Relaxed structures: amorphous SiO2/HfO2 with an oxide layer of 75% Sc and 25% Na

Each slab has the added oxide between SiO2 below and HfO2 above. Learned potentials melted, quenched and relaxed it. DFT then relaxed only its middle, for up to 12 steps.

A slab (Hf24Na2O106Sc6Si24), relaxed in r2SCAN:
162
Lattice="10.5 0 0 0 10.5 0 0 0 29" pbc="T T F"
O 7.487 4.775 5.427
O 4.785 4.361 5.537
O 6.222 2.207 5.7
O 2.153 3.563 5.896
O 9.976 4.324 5.861
O 9.567 6.902 5.893
Si 6.265 3.812 5.986
O 1.538 8.068 6.113
O 0.274 1.742 6.186
Si 8.825 5.439 6.19
O 9.984 9.557 6.282
O 6.051 10.086 6.26
O 8.296 1.01 6.353
Si 0.625 3.317 6.431
Si 3.409 4.463 6.42
O 2.889 5.972 6.441
O 4.306 8.141 6.516
Si 10.488 8.053 6.631
Si 6.728 1.001 6.683
Si 9.77 0.587 6.774
Si 2.859 7.511 6.881
Si 5.507 8.925 7.263
O 6.395 3.799 7.606
O 8.242 5.737 7.677
O 6.797 7.999 7.701
O 0.604 3.731 7.985
O 3.838 4.085 7.954
O 6.477 1.127 8.311
O 0.049 7.833 8.282
O 9.853 0.628 8.381
Si 7.15 6.618 8.494
O 2.609 7.785 8.465
Si 5.287 4.387 8.616
O 4.895 9.647 8.581
O 5.663 5.964 8.682
Si 5.22 0.608 9.236
Si 1.292 8.184 9.262
O 3.895 1.567 9.43
Si 0.943 3.31 9.515
O 1.319 9.771 9.519
Si 0.163 0.361 9.771
O 2.421 3.756 9.909
O 0.883 1.773 9.999
O 7.751 6.771 9.985
O 5.175 3.698 10.064
Si 3.737 2.939 10.34
O 10.388 4.078 10.45
O 1.229 7.377 10.627
O 5.769 0.622 10.744
O 9.901 10.411 11.139
O 3.493 6.048 11.19
O 7.561 9.455 11.392
Si 8.213 6.715 11.542
Si 2.105 6.599 11.725
O 9.398 7.805 11.779
Si 6.099 9.957 11.826
O 5.003 8.828 11.895
O 3.587 2.897 11.954
Si 10.285 4.531 11.982
O 8.87 5.291 11.996
Si 9.028 9.364 12.063
O 1.04 5.49 12.386
Sc 4.848 6.921 12.414
Na 6.657 2.609 12.587
O 6.989 6.853 12.57
O 5.391 4.799 12.848
O 10.287 3.341 13.106
O 2.477 7.375 13.105
O 6.342 0.365 13.161
Si 4.142 3.838 13.209
O 9.048 9.568 13.672
Na 2.852 1.189 14.015
O 4.737 2.656 14.124
O 3.075 4.594 14.204
O 8.14 3.964 14.435
Sc 6.722 5.651 14.387
O 5.108 6.964 14.431
Sc 1.748 6.142 14.527
Si 9.751 3.659 14.641
Si 5.915 0.131 14.716
O 4.341 10.195 14.735
O 0.051 4.966 15.168
O 6.554 9.242 15.32
Hf 8.605 8.656 15.446
O 6.562 1.379 15.497
O 10.285 7.543 15.578
O 9.612 2.431 15.734
O 7.638 6.87 15.734
Hf 4.502 8.349 15.679
Sc 4.238 3.415 15.95
O 2.75 7.259 15.93
O 6.176 4.447 16.015
O 2.783 2.075 16.156
Hf 7.503 2.937 16.196
Hf 10.12 6.235 17.069
O 8.758 9.869 17.087
O 4.396 9.862 17.338
O 8.54 4.745 17.354
O 4.048 4.843 17.407
O 4.955 7.339 17.412
O 1.343 5.08 17.46
O 1.349 0.152 17.617
Sc 9.948 1.009 17.59
Hf 3.301 1.065 17.731
O 5.012 2.381 17.673
Sc 6.904 6.294 17.674
Hf 2.889 6.494 17.842
O 8.027 2.139 17.985
O 8.725 7.335 18.06
O 0.95 7.515 18.109
O 10.36 2.548 18.844
Hf 4.63 3.812 19.001
Hf 4.935 8.882 19.034
Hf 8.176 9.075 19.019
O 2.892 2.598 19.09
Hf 8.569 3.717 19.08
Hf 1.327 3.883 19.091
Hf 1.437 9.207 19.055
O 6.611 7.719 19.188
O 3.144 7.907 19.246
O 6.579 4.712 19.279
O 10.012 10.108 19.461
O 6.566 10.237 19.49
O 10.097 5.047 19.557
O 3.025 5.16 19.595
O 3.13 10.383 19.563
O 1.322 3.879 21.176
O 4.825 3.876 21.174
O 8.319 3.878 21.173
O 1.327 9.129 21.18
O 4.82 9.127 21.174
O 8.321 9.127 21.177
O 1.322 1.157 21.372
O 4.82 1.155 21.373
O 8.322 1.154 21.37
O 1.323 6.407 21.37
O 4.822 6.404 21.368
O 8.323 6.406 21.371
Hf 3.071 0.042 21.662
Hf 6.57 0.043 21.659
Hf 10.072 0.044 21.661
Hf 3.072 5.292 21.657
Hf 6.571 5.292 21.657
Hf 10.072 5.294 21.658
Hf 1.322 2.63 22.761
Hf 4.821 2.63 22.761
Hf 8.321 2.63 22.758
Hf 1.324 7.878 22.763
Hf 4.822 7.879 22.759
Hf 8.322 7.879 22.762
O 3.073 3.925 23.132
O 6.572 3.926 23.135
O 10.069 3.926 23.132
O 3.075 9.174 23.138
O 6.569 9.176 23.133
O 10.071 9.175 23.136
O 3.07 1.483 23.187
O 6.572 1.484 23.183
O 10.071 1.485 23.185
O 3.074 6.731 23.183
O 6.572 6.733 23.183
O 10.073 6.733 23.185

A slab (Hf24Na2O106Sc6Si24), relaxed in r2SCAN:
162
Lattice="10.5 0 0 0 10.5 0 0 0 29" pbc="T T F"
O 8.751 1.072 5.439
O 0.899 1.515 5.556
O 9.747 3.645 5.647
O 7.981 8.925 5.717
O 6.188 0.344 5.917
O 9.071 6.394 5.923
O 3.649 1.097 5.971
Si 9.928 2.061 6.027
Si 7.746 10.481 6.156
O 7.373 4.471 6.296
Si 8.949 4.845 6.428
Si 2.13 1.106 6.554
Si 8.864 7.868 6.598
O 10.311 8.581 6.677
Si 5.07 1.144 6.769
O 5.533 2.681 6.936
O 1.906 10.106 7.131
Si 6.373 3.944 7.446
O 9.815 1.931 7.656
O 2.064 2.247 7.688
O 8.029 0.079 7.762
O 5.334 5.141 7.787
Si 0.784 9.171 7.814
O 9.45 4.824 7.985
O 8.181 7.773 8.083
O 4.922 0.519 8.269
O 1.421 7.861 8.5
Si 9.256 0.728 8.595
O 7.304 3.575 8.74
O 10.433 10.126 8.826
O 3.167 4.187 8.936
Si 4.35 5.271 9.056
O 3.718 6.763 9.135
Si 2.384 2.801 9.151
Si 8.431 4.633 9.242
Si 2.68 7.888 9.58
O 3.276 9.409 9.593
Si 4.123 0.287 9.666
O 7.689 5.951 9.717
Si 8.33 7.473 9.686
O 3.169 1.589 9.892
O 9.14 1.448 10.013
O 1.033 2.886 10.12
O 9.823 7.354 10.315
O 9.3 4.043 10.473
O 5.116 5.19 10.466
Si 10.025 2.624 10.684
O 7.644 8.466 10.728
O 5.003 0.237 11.032
O 5.416 2.787 11.141
O 2.381 7.482 11.109
Na 0.075 5.619 11.481
Si 5.614 4.29 11.681
O 7.299 1.166 11.859
Si 5.719 1.399 11.91
Sc 9.191 8.262 12.073
O 7.125 4.549 12.19
O 9.843 2.211 12.265
Na 1.081 0.111 12.355
Si 8.643 1.098 12.727
Si 1.946 7.612 12.673
O 0.649 8.49 12.713
O 9.287 10.181 12.706
O 4.65 4.505 12.99
O 8.89 6.436 12.998
O 1.583 6.053 13.072
Si 7.529 5.689 13.318
O 5.257 1.615 13.47
O 2.295 2.253 13.462
O 6.296 6.695 13.467
O 3.169 8.036 13.683
O 8.214 1.595 14.227
Sc 4.548 6.412 14.19
Hf 3.902 3.155 14.323
O 0.218 4.402 14.606
Si 1.409 5.462 14.597
O 1.968 10.404 14.6
O 7.657 4.7 14.72
Si 1.782 1.489 14.79
O 2.909 4.827 14.831
Sc 9.347 3.137 15.077
Sc 6.481 1.241 15.356
O 0.358 1.761 15.518
O 4.745 7.851 15.627
Hf 3.369 9.315 15.575
O 5.494 2.995 15.727
O 1.243 6.637 15.684
O 4.795 0.178 15.772
O 2.825 2.113 15.929
O 5.376 5.433 15.864
Si 6.628 4.298 16.001
O 7.779 2.899 16.427
O 2.91 8.098 17.277
O 2.816 0.012 17.409
O 7.123 5.107 17.418
Hf 4.751 6.938 17.378
O 6.698 0.533 17.468
O 6.674 7.897 17.492
O 10.013 8.015 17.534
O 10.001 0.229 17.59
Hf 1.217 1.402 17.582
Sc 4.416 1.41 17.638
O 9.97 5.523 17.581
O 3.095 5.612 17.627
Hf 1.231 6.732 17.676
Hf 8.374 6.921 17.938
Sc 8.468 1.555 18.019
O 10.334 2.769 17.985
O 2.607 2.533 18.518
O 5.062 3.149 18.548
Hf 6.541 9.503 18.948
O 4.769 8.307 19.016
Hf 3.264 4.298 19.078
Hf 9.911 4.295 19.122
Hf 2.99 9.334 19.082
Hf 10.067 9.399 19.083
Hf 6.58 4.23 19.172
O 8.185 3.067 19.331
O 1.322 8.159 19.282
O 4.741 0.317 19.409
O 8.276 8.324 19.373
O 1.277 0.294 19.5
O 1.304 5.253 19.459
O 4.941 5.549 19.527
O 8.287 0.281 19.584
O 8.293 5.648 19.589
O 3.057 4.393 21.206
O 6.558 4.394 21.204
O 10.065 4.401 21.209
O 3.058 9.645 21.202
O 6.562 9.644 21.203
O 10.057 9.65 21.204
O 3.059 1.671 21.399
O 6.561 1.671 21.398
O 10.06 1.678 21.395
O 3.06 6.92 21.401
O 6.561 6.92 21.399
O 10.062 6.926 21.398
Hf 1.308 0.56 21.684
Hf 4.809 0.558 21.686
Hf 8.312 0.558 21.688
Hf 1.31 5.808 21.693
Hf 4.81 5.807 21.69
Hf 8.312 5.809 21.689
Hf 3.059 3.142 22.79
Hf 6.561 3.142 22.788
Hf 10.061 3.144 22.79
Hf 3.061 8.394 22.787
Hf 6.562 8.393 22.787
Hf 10.061 8.396 22.788
O 1.308 1.994 23.214
O 4.811 1.994 23.212
O 8.312 1.995 23.216
O 1.31 4.437 23.169
O 4.808 4.435 23.162
O 8.307 4.436 23.16
O 1.31 7.248 23.217
O 4.811 7.245 23.213
O 8.312 7.245 23.215
O 1.308 9.688 23.157
O 4.81 9.686 23.159
O 8.308 9.687 23.163

A slab (Hf24Na2O106Sc6Si24), relaxed in r2SCAN:
162
Lattice="10.5 0 0 0 10.5 0 0 0 29" pbc="T T F"
O 8.5 3.417 5.062
O 6.526 1.433 5.581
Si 7.221 2.867 5.982
O 3.839 0.305 6.15
O 5.876 3.805 6.195
Si 5.399 0.698 6.547
Si 9.366 3.855 6.452
O 9.153 5.465 6.604
O 0.466 3.497 6.672
O 6.089 9.77 6.815
O 1.533 9.385 7.001
Si 2.679 0.043 7.298
O 8.234 2.994 7.334
O 3.312 3.668 7.295
O 7.688 7.738 7.392
O 1.906 1.447 7.53
Si 4.943 3.433 7.505
Si 1.785 3.06 7.597
O 5.182 1.82 7.737
Si 8.811 6.591 7.725
O 10.291 7.312 7.917
Si 6.584 8.789 7.982
Si 1.046 8.331 8.18
O 2.461 7.602 8.624
O 5.242 8.067 8.605
O 3.459 9.999 8.644
O 5.672 4.279 8.685
O 8.081 5.749 8.922
O 7.314 9.8 9.031
O 1.367 3.552 9.093
Si 3.756 8.474 9.176
O 0.505 9.265 9.394
Si 6.851 4.897 9.641
O 7.319 3.605 10.537
Si 7.901 10.073 10.516
O 8.674 0.978 10.718
Si 1.238 3.32 10.667
O 6.327 5.972 10.76
Si 0.022 8.611 10.808
O 3.553 8.654 10.784
O 0.238 7.02 10.883
O 0.51 1.931 11.034
O 8.945 8.925 10.994
O 0.351 4.54 11.165
O 4.831 1.646 11.421
O 2.692 3.164 11.369
O 6.615 10.127 11.486
Si 9.66 1.631 11.844
Si 10.274 5.842 11.894
O 1.045 9.173 11.91
O 8.677 6.046 12.024
Si 2.655 9.339 11.975
Si 7.481 3.314 12.128
O 2.736 0.476 12.165
Si 3.426 1.973 12.17
Si 7.053 6.104 12.232
Si 5.869 0.783 12.33
O 9.055 3.05 12.38
O 6.88 1.963 12.834
O 6.849 4.585 12.93
O 9.846 0.694 13.126
O 6.445 7.262 13.117
O 0.444 5.854 13.358
O 3.21 8.766 13.359
O 5.259 0.033 13.603
O 3.61 2.252 13.745
Sc 5.133 8.465 14.124
Sc 3.211 0.261 14.544
Si 10.275 0.553 14.711
O 2.621 4.699 14.669
Si 1.144 5.269 14.714
O 1.338 0.765 14.918
Na 7.38 0.653 15.105
Na 6.711 4.674 15.153
O 9.562 9.702 15.21
O 0.264 4.048 15.363
O 9.458 1.772 15.508
Sc 3.486 3.167 15.631
O 4.967 6.958 15.571
O 1.124 6.541 15.719
O 3.851 9.254 15.68
O 8.385 6.925 15.791
O 6.321 9.308 15.793
Sc 10.11 7.957 16.03
O 4.029 1.196 16.276
Si 9.747 3.183 16.255
O 4.941 4.135 16.351
Sc 2.908 7.581 16.361
O 8.358 3.936 16.507
Hf 6.672 7.448 16.451
O 1.351 8.849 16.625
Hf 4.865 10.164 17.251
O 10.424 3.092 17.786
O 6.703 0.628 17.869
O 6.519 5.917 17.932
O 2.953 6.041 17.92
O 2.956 3.394 18.016
O 9.71 8.422 18.072
O 3.462 8.745 18.109
O 9.876 0.484 18.159
O 10.051 5.677 18.193
O 6.602 8.545 18.19
Hf 4.789 4.578 18.27
Sc 1.022 9.738 18.306
Hf 8.196 4.685 18.427
O 6.518 3.421 18.455
Hf 1.343 4.78 18.496
Hf 8.224 9.933 18.591
O 4.523 0.869 19.128
O 1.449 0.906 19.49
Hf 6.336 1.832 19.569
Hf 10.067 1.947 19.585
Hf 3.144 7.423 19.637
Hf 3.01 2.101 19.655
Hf 6.412 7.248 19.74
Hf 10.004 7.174 19.683
O 4.741 6.063 19.752
O 1.352 6.132 19.93
O 8.198 6.165 19.875
O 8.18 0.923 19.965
O 8.64 3.463 19.974
O 1.245 8.609 20.002
O 4.693 3.314 20.104
O 1.251 3.424 20.071
O 4.835 8.545 20.239
O 8.298 8.674 20.181
O 3.043 2.212 21.774
O 6.539 2.216 21.777
O 10.045 2.22 21.772
O 3.044 7.464 21.765
O 6.544 7.468 21.769
O 10.043 7.469 21.773
O 3.043 4.738 21.961
O 6.545 4.743 21.964
O 10.043 4.747 21.971
O 3.045 9.991 21.968
O 6.546 9.995 21.962
O 10.045 9.996 21.959
Hf 1.291 3.628 22.256
Hf 4.794 3.623 22.255
Hf 8.294 3.63 22.258
Hf 1.294 8.878 22.251
Hf 4.795 8.877 22.252
Hf 8.295 8.879 22.252
Hf 3.045 6.211 23.349
Hf 3.045 0.961 23.358
Hf 6.545 0.961 23.358
Hf 10.046 0.963 23.354
Hf 6.545 6.214 23.352
Hf 10.045 6.217 23.358
O 1.29 2.255 23.73
O 4.79 2.256 23.734
O 8.296 2.255 23.728
O 1.296 7.507 23.724
O 4.793 7.506 23.723
O 8.294 7.508 23.726
O 1.296 5.066 23.782
O 4.794 5.065 23.775
O 8.292 5.066 23.786
O 1.293 10.313 23.78
O 4.797 10.314 23.779
O 8.295 10.313 23.78

A slab (Hf24Na2O106Sc6Si24), relaxed in r2SCAN:
162
Lattice="10.5 0 0 0 10.5 0 0 0 28" pbc="T T F"
O 1.021 2.878 5.325
O 8.848 3.365 5.304
O 9.662 0.844 5.455
O 3.728 3.622 5.49
O 1.872 5.429 5.511
O 8.555 5.945 5.534
O 8.934 8.699 5.452
O 5.6 1.878 5.793
Si 10.038 2.383 5.844
O 6.349 4.383 5.786
Si 2.183 3.877 5.92
Si 7.954 4.515 6.051
O 3.03 7.819 6.139
Si 5.149 3.364 6.238
Si 8.817 10.15 6.187
Si 9.135 7.288 6.253
O 4.617 9.996 6.307
O 7.244 10.468 6.303
O 0.26 7.228 6.431
Si 1.817 6.752 6.467
Si 5.798 0.552 6.683
Si 4.233 8.568 6.973
O 5.679 7.827 7.169
O 10.024 2.492 7.472
O 2.139 3.711 7.541
O 8.223 7.359 7.612
O 8.171 4.303 7.666
O 9.385 9.998 7.688
O 4.959 3.397 7.866
O 2.187 6.271 7.978
O 5.723 0.973 8.265
Si 6.803 7.678 8.338
Si 9.48 3.697 8.414
O 0.044 4.913 8.517
O 3.749 8.803 8.488
O 1.15 9.013 8.485
Si 1.66 4.864 8.573
Si 5.277 2.357 9.025
O 6.439 6.174 9.003
Si 10.202 9.527 8.969
O 6.867 8.777 9.49
Si 2.49 8.862 9.468
O 9.143 3.018 9.808
O 3.995 1.992 9.945
O 6.237 3.351 9.923
O 9.416 8.458 9.863
O 10.297 0.265 10.016
O 2.075 4.616 10.098
Si 6.559 4.998 10.089
O 2.591 10.19 10.415
O 2.619 7.648 10.561
O 1.428 1.997 10.732
O 8.057 4.965 10.742
Si 8.027 8.79 10.683
Si 2.886 1.246 10.871
O 5.445 5.42 11.206
Si 0.098 1.192 11.278
Si 8.944 3.586 11.366
O 7.896 10.177 11.455
O 10.353 4.282 11.74
Si 1.514 4.422 11.664
O 7.95 7.571 11.698
O 9.261 1.975 11.892
Na 4.581 2.975 12.058
Si 2.465 7.151 12.111
O 1.443 5.957 12.239
O 3.528 1.004 12.332
O 2.502 3.587 12.538
O 0.662 0.554 12.697
Si 5.239 5.76 12.763
Sc 8.44 6.133 12.791
O 8.045 4.037 12.854
O 3.921 6.751 12.852
O 1.719 8.268 13.015
Sc 7.894 0.592 13.162
O 6.459 2.026 13.272
Sc 2.544 10.05 13.271
O 5.374 4.333 13.537
O 6.413 6.591 13.511
Si 6.812 3.501 13.843
O 9.421 6.633 14.404
O 6.834 9.75 14.364
O 9.409 9.785 14.374
Na 5.099 0.881 14.471
O 8.901 2.002 14.536
O 4.036 9.429 14.461
Sc 5.669 8.177 14.551
Hf 0.077 0.957 14.697
Sc 0.222 8.153 14.656
O 1.55 9.975 15.017
O 7.006 3.772 15.444
O 1.274 1.775 16.104
O 7.016 7.824 16.087
Hf 8.013 9.669 16.112
O 1.783 7.648 16.185
O 6.902 0.951 16.279
O 4.416 7.696 16.342
Hf 3.15 9.453 16.388
O 3.996 0.942 16.46
Hf 8.327 2.561 16.53
O 4.252 4.382 16.523
O 9.372 4.386 16.506
O 1.757 4.476 16.455
Sc 8.546 6.277 16.462
O 9.618 8.151 16.452
O 9.497 0.692 16.558
Hf 2.915 2.759 16.893
Hf 2.977 6.072 16.902
O 6.882 5.977 17.767
O 1.67 9.769 17.769
Hf 5.636 0.863 17.871
Hf 0.335 4.427 17.931
Hf 5.706 4.358 17.937
Hf 5.814 7.811 17.899
O 6.877 9.58 17.924
Hf 0.425 0.906 17.996
O 6.854 2.727 17.986
Hf 0.448 8.008 17.979
O 4.367 9.549 18.238
O 9.595 2.614 18.33
O 1.639 6.196 18.329
O 9.635 6.241 18.289
O 4.362 2.604 18.414
O 1.659 2.677 18.401
O 4.378 6.167 18.431
O 9.762 9.65 18.526
O 0.268 0.893 20.046
O 0.268 4.388 20.049
O 0.268 7.893 20.047
O 5.521 0.896 20.065
O 5.518 4.394 20.064
O 5.521 7.89 20.064
O 8.239 0.889 20.249
O 8.239 4.39 20.243
O 8.24 7.889 20.24
O 2.992 0.892 20.252
O 2.994 4.388 20.255
O 2.995 7.893 20.254
Hf 9.357 2.64 20.527
Hf 4.111 6.141 20.548
Hf 9.359 6.139 20.527
Hf 4.109 9.643 20.547
Hf 9.357 9.639 20.526
Hf 4.11 2.64 20.551
Hf 1.516 0.889 21.635
Hf 6.775 0.888 21.647
Hf 1.52 4.387 21.637
Hf 6.776 4.389 21.644
Hf 1.52 7.89 21.635
Hf 6.777 7.887 21.642
O 0.225 2.639 22.002
O 5.481 2.644 22.024
O 0.227 6.141 22.002
O 5.48 6.141 22.024
O 0.224 9.645 22.001
O 5.48 9.643 22.019
O 2.668 2.637 22.072
O 7.924 2.641 22.06
O 2.666 6.14 22.064
O 7.924 6.14 22.058
O 2.665 9.64 22.068
O 7.923 9.634 22.061

A slab (Hf24Na2O106Sc6Si24), relaxed in r2SCAN:
162
Lattice="10.5 0 0 0 10.5 0 0 0 29" pbc="T T F"
O 0.058 4.29 5.381
O 0.013 8.662 5.373
O 9.067 2.102 5.49
O 8.322 10.027 5.452
O 1.52 6.485 5.624
O 8.272 7.332 5.647
O 2.605 4.09 5.746
O 2.578 8.879 5.713
O 6.614 1.457 5.771
O 8.034 4.657 5.844
Si 9.034 8.709 6.023
Si 8.101 0.973 6.126
Si 9.26 3.594 6.05
Si 1.323 4.971 6.121
Si 1.286 8.006 6.102
O 4.821 10.1 6.137
O 4.25 2.17 6.23
O 4.728 7.453 6.267
Si 5.319 1.043 6.626
O 4.949 4.838 6.569
Si 3.943 8.838 6.563
Si 3.852 3.66 6.659
Si 8.076 6.075 6.651
Si 5.199 6.271 7.273
O 6.773 6.34 7.534
O 9.126 8.83 7.647
O 8.233 0.871 7.749
O 9.481 3.463 7.667
O 1.112 4.947 7.749
O 9.29 6.03 7.732
O 1.049 8.034 7.714
O 3.565 8.89 8.142
O 5.707 0.946 8.217
O 3.523 3.583 8.219
Si 10.117 4.784 8.371
Si 10.39 8.672 8.65
O 4.507 6.543 8.721
O 0.313 10.196 8.881
Si 7.152 0.854 8.968
O 1.491 1.993 8.996
Si 2.868 2.755 9.446
O 7.227 9.797 9.507
Sc 3.797 10.045 9.845
Si 0.876 0.8 9.877
O 10.43 4.88 9.931
O 9.582 8.233 10.046
O 3.805 1.669 10.141
O 7.591 1.743 10.24
Si 3.917 6.68 10.209
O 2.316 6.315 10.293
O 2.356 3.78 10.604
Si 8.162 8.989 10.582
O 10.207 1.584 10.652
Si 1.372 5.044 10.696
O 4.093 8.181 10.784
O 1.965 10.464 10.77
Si 8.783 1.297 11.316
O 4.782 5.808 11.315
O 7.17 8.12 11.467
O 8.762 10.17 11.574
O 4.674 10.423 11.755
O 7.33 5.059 12.021
O 0.828 5.207 12.182
Sc 5.446 8.769 12.242
Na 0.397 9.111 12.248
Sc 3.075 1.077 12.472
Si 5.894 5.561 12.456
O 8.6 2.026 12.703
O 1.154 1.039 13.051
Sc 7.562 3.548 13.331
O 5.541 4.267 13.417
O 5.854 6.843 13.543
Si 0.171 5.272 13.614
O 3.486 2.626 13.655
O 9.253 4.575 14.026
O 0.286 6.856 14.052
O 2.947 10.137 14.233
O 6.42 2.033 14.278
Si 4.223 3.851 14.336
O 5.695 9.157 14.372
O 3.591 5.301 14.51
Na 8.218 0.616 14.593
O 1.093 4.443 14.674
O 10.146 9.495 14.714
Hf 1.07 0.389 14.847
Si 6.238 7.698 14.915
O 7.795 7.539 15.33
Sc 2.158 6.134 15.497
Hf 9.767 7.769 15.642
O 0.236 1.969 15.838
Si 5.829 1.952 15.755
Hf 4.024 9.488 15.75
O 4.807 3.335 15.877
Hf 10.112 3.889 15.989
O 5.266 7.626 16.238
O 4.849 0.743 16.275
O 2.443 8.034 16.25
O 8.176 4.325 16.459
O 0.24 6.011 16.492
O 7.161 1.769 16.643
O 1.819 10.482 16.78
O 2.579 5.212 17.163
O 9.996 8.544 17.468
O 0.31 3.582 17.902
O 4.109 9.323 17.865
Hf 0.868 1.443 18.01
Hf 3.921 3.828 18.008
Hf 7.476 5.317 17.968
O 5.366 5.515 18
O 9.449 1.093 18.058
O 2.92 2.082 18.207
Hf 2.023 8.756 18.173
O 9.304 5.96 18.412
Hf 5.076 7.467 18.408
Hf 0.933 5.405 18.458
Hf 7.713 1.864 18.569
O 5.438 2.675 18.594
O 7.154 7.419 18.624
Sc 4.586 0.758 18.728
O 6.602 0.348 19.179
Hf 9.167 7.81 19.168
O 7.62 3.917 19.348
O 0.812 7.396 19.345
O 1.447 10.339 19.252
O 3.314 7.468 19.369
O 2.594 4.467 19.463
O 8.569 1.597 20.474
O 0.762 2.02 20.49
O 3.934 10.326 20.489
O 0.454 5.255 20.666
O 8.696 6.348 20.782
O 8.868 9.179 20.838
O 5.279 5.563 20.898
O 6.183 8.937 20.98
Hf 1.786 3.731 21.144
Hf 7.213 0.283 21.247
Hf 2.072 0.386 21.179
Hf 6.771 4.044 21.165
O 6.076 2.122 21.32
Hf 1.678 6.993 21.401
O 1.22 8.962 21.516
O 3.099 2.282 21.671
Hf 7.35 7.466 21.927
Hf 9.77 1.967 22.09
O 8.404 3.463 22.211
O 2.715 5.188 22.15
Hf 9.559 5.275 22.307
Hf 4.558 9.102 22.383
Hf 9.943 9.246 22.548
O 7.281 5.538 22.613
O 3.262 7.516 22.608
O 0.591 0.518 22.7
O 0.366 3.656 22.733
Hf 4.569 5.775 22.713
O 8.593 0.424 22.755
Hf 4.685 1.873 22.753
O 0.142 6.935 22.793
O 3.363 0.165 22.912
O 5.877 0.183 22.873
O 5.647 7.488 23.146
O 5.016 3.823 23.227
O 8.409 8.224 23.32

A slab (Hf24Na2O106Sc6Si24), relaxed in r2SCAN:
162
Lattice="10.5 0 0 0 10.5 0 0 0 28" pbc="T T F"
O 4.976 3.59 5.019
O 7.311 4.863 5.071
O 5.118 6.359 5.079
O 6.064 8.851 5.131
O 5.819 0.955 5.22
O 8.697 2.614 5.325
O 8.28 0.032 5.352
O 0.345 1.408 5.398
O 3.318 1.573 5.497
Si 5.746 4.946 5.535
O 3.46 8.271 5.734
Si 4.845 2.131 5.771
O 9.864 5.05 5.829
Si 5.002 7.804 5.809
Si 6.719 10.214 5.756
Si 9.296 1.217 5.901
Si 8.514 4.124 5.883
Si 1.825 1.175 6.075
O 1.703 10.051 6.081
O 1.164 7.209 6.286
Si 2.095 8.552 6.561
Si 0.31 5.913 6.86
O 5.679 4.941 7.168
O 5.481 2.404 7.281
O 1.847 2.175 7.363
O 7.958 3.794 7.38
O 5.318 7.782 7.409
O 6.62 9.999 7.393
O 9.252 0.925 7.531
O 1.253 4.799 7.593
Si 6.4 3.652 7.852
O 9.771 6.56 7.886
O 2.117 8.838 8.16
Si 1.799 3.466 8.342
Si 5.643 9.071 8.342
O 8.858 8.914 8.56
O 4.357 10.012 8.66
Si 9.022 0.023 8.814
O 3.168 3.686 9.229
Si 9.506 7.557 9.175
Si 2.818 9.771 9.243
O 2.264 0.748 9.373
Na 5.004 1.51 9.405
O 6.403 3.463 9.41
O 7.73 0.709 9.512
O 0.754 2.845 9.517
O 10.324 0.234 9.733
O 6.232 8.642 9.758
O 0.461 7.674 9.852
Si 0.927 1.34 10.194
O 8.418 7.331 10.376
O 2.55 9.114 10.731
Si 3.472 3.5 10.894
Si 7.288 8.372 10.985
Si 7.755 0.928 11.14
Si 6.349 3.504 11.058
Si 1.232 8.147 11.189
O 3.671 1.946 11.26
O 4.898 4.172 11.277
O 6.418 1.864 11.406
O 9.007 1.762 11.631
O 7.718 9.845 11.6
O 2.332 4.276 11.696
O 7.53 4.32 11.691
O 1.217 1.225 11.76
O 1.914 6.886 11.887
O 0.176 8.978 12.075
O 6.608 7.647 12.217
Sc 9.21 3.608 12.33
Sc 2.926 0.459 12.438
O 10.473 5.13 12.413
Si 1.538 5.424 12.514
O 4.665 9.171 13.398
Si 5.641 7.882 13.508
O 4.81 6.521 13.625
Si 0.201 9.402 13.674
O 1.794 9.602 13.894
O 1.95 5.457 14.076
O 9.795 0.209 14.169
O 3.558 0.947 14.235
O 8.962 3.27 14.246
O 9.909 8.222 14.465
Na 10.046 5.96 14.645
O 4.512 4.052 14.816
O 6.664 8.052 14.853
Hf 3.68 5.798 15.068
Sc 3.496 9.479 15.09
Hf 8.952 1.736 15.334
Sc 8.387 9.201 15.323
O 7.358 0.467 15.416
Sc 3.859 2.424 15.396
O 4.038 7.691 15.867
O 2.339 2.407 16.824
O 10.117 5.364 16.833
O 2.409 5.523 16.78
O 2.323 9.762 16.787
O 9.885 10.108 16.77
O 10.289 2.354 16.854
O 7.66 2.519 16.88
O 4.982 5.715 16.938
Hf 5.897 7.643 16.851
O 4.982 9.732 16.854
O 5.076 2.282 17.001
Hf 6.391 0.667 17.295
Hf 1.117 4.13 17.349
O 7.412 6.234 17.322
O 7.502 9.016 17.294
Hf 1.127 0.693 17.373
Sc 6.38 4.265 17.44
Hf 9.04 5.836 18.411
Hf 3.57 5.957 18.488
Hf 3.595 9.366 18.476
Hf 9.048 9.528 18.515
Hf 3.739 2.409 18.619
Hf 8.914 2.485 18.563
O 7.814 0.724 18.73
O 2.595 7.666 18.719
O 2.527 0.71 18.844
O 2.521 4.116 18.847
O 7.837 4.157 18.826
O 5.132 7.733 18.803
O 9.81 7.684 18.881
O 5.095 0.691 19.009
O 10.37 0.687 19.012
O 5.078 4.087 18.988
O 10.371 4.066 18.998
O 3.912 2.415 20.65
O 9.163 2.411 20.649
O 3.914 5.908 20.644
O 9.162 5.913 20.645
O 3.912 9.424 20.642
O 9.16 9.423 20.641
O 1.187 2.413 20.848
O 6.437 2.41 20.838
O 1.184 5.91 20.842
O 6.436 5.906 20.845
O 1.185 9.414 20.838
O 6.434 9.409 20.842
Hf 0.069 0.663 21.133
Hf 5.318 0.66 21.13
Hf 0.071 4.159 21.136
Hf 5.319 4.156 21.136
Hf 0.072 7.663 21.128
Hf 5.324 7.658 21.132
Hf 2.655 2.411 22.236
Hf 7.902 2.407 22.231
Hf 2.657 5.91 22.227
Hf 7.907 5.907 22.23
Hf 2.656 9.415 22.226
Hf 7.907 9.412 22.227
O 3.945 0.663 22.604
O 9.194 0.659 22.605
O 3.947 4.162 22.608
O 9.194 4.162 22.604
O 3.948 7.664 22.597
O 9.199 7.664 22.598
O 1.503 0.66 22.659
O 6.752 0.66 22.656
O 1.506 4.164 22.662
O 6.755 4.155 22.66
O 1.51 7.662 22.65
O 6.76 7.658 22.656
